Relaxed structures: Mg0.25Zn0.75O/ZnO on In0.3125Al0.6875N(0001)

Each layer is strained to the substrate's lattice, and an alloy is one quasirandom cell.

A superlattice of the two layers (Mg7O48Zn41), relaxed in r2SCAN:
96
Lattice="6.48 0 0 -3.24 5.6118 0 0 0 31.0965" pbc="T T T"
O -0.002 1.879 0.66
O 3.237 1.866 0.675
O -1.612 4.667 0.661
O 1.604 4.666 0.673
Zn 1.603 0.923 1.276
Zn 4.872 0.929 1.277
Mg -0.008 3.735 1.268
Zn 3.241 3.751 1.273
O 0.019 3.744 3.229
O 1.626 0.933 3.258
O 4.852 0.923 3.258
O 3.23 3.729 3.256
Mg 3.246 1.868 3.839
Zn -0.009 1.871 3.861
Zn -1.62 4.657 3.852
Mg 1.629 4.674 3.852
O 0.001 1.865 5.849
O 3.243 1.864 5.804
O -1.617 4.664 5.837
O 1.625 4.669 5.814
Zn 1.635 0.926 6.446
Zn 4.848 0.922 6.452
Zn 0.011 3.745 6.46
Zn 3.237 3.727 6.454
O 1.614 0.939 8.425
O 4.867 0.936 8.428
O 0.004 3.726 8.441
O 3.24 3.734 8.431
Mg 0 1.86 9.023
Zn 3.24 1.855 9.047
Zn -1.615 4.682 9.035
Zn 1.619 4.681 9.046
O -0.004 1.891 10.984
O 3.235 1.873 11.03
O -1.613 4.677 11.015
O 1.603 4.677 11.029
Zn 1.593 0.937 11.628
Zn 4.878 0.944 11.63
Mg -0.01 3.74 11.622
Zn 3.241 3.76 11.627
O 1.621 0.947 13.607
O 4.847 0.936 13.609
O 3.224 3.74 13.609
O 0.013 3.756 13.582
Zn -0.014 1.884 14.211
Mg 3.242 1.879 14.192
Zn -1.626 4.672 14.2
Mg 1.623 4.687 14.205
O -0.003 1.879 16.193
O 3.239 1.877 16.16
O -1.621 4.681 16.186
O 1.62 4.684 16.168
Zn 1.626 0.944 16.802
Zn 4.85 0.939 16.807
Zn 3.234 3.742 16.805
Zn 0.005 3.754 16.808
O 1.622 0.941 18.783
O 4.86 0.941 18.786
O 0.002 3.747 18.787
O 3.241 3.746 18.785
Zn 0.001 1.875 19.402
Zn 3.241 1.876 19.404
Zn -1.62 4.682 19.402
Zn 1.622 4.682 19.404
O 0.002 1.873 21.382
O 3.242 1.873 21.384
O -1.618 4.68 21.382
O 1.622 4.679 21.384
Zn 1.622 0.938 22
Zn 4.862 0.938 21.999
Zn 0.002 3.744 21.999
Zn 3.242 3.744 22
O 1.622 0.936 23.979
O 4.863 0.936 23.979
O 0.003 3.743 23.978
O 3.243 3.743 23.979
Zn 0.002 1.872 24.594
Zn 3.243 1.872 24.593
Zn -1.617 4.677 24.594
Zn 1.622 4.677 24.594
O 0 1.871 26.573
O 3.241 1.871 26.571
O -1.619 4.675 26.574
O 1.62 4.676 26.573
Zn 1.621 0.935 27.185
Zn 4.86 0.935 27.186
Zn 0.001 3.741 27.192
Zn 3.24 3.74 27.188
O 1.621 0.934 29.163
O 4.857 0.933 29.166
O 0 3.74 29.174
O 3.237 3.737 29.168
Zn -0.001 1.862 29.781
Zn 3.238 1.867 29.788
Zn -1.626 4.678 29.78
Zn 1.623 4.677 29.786
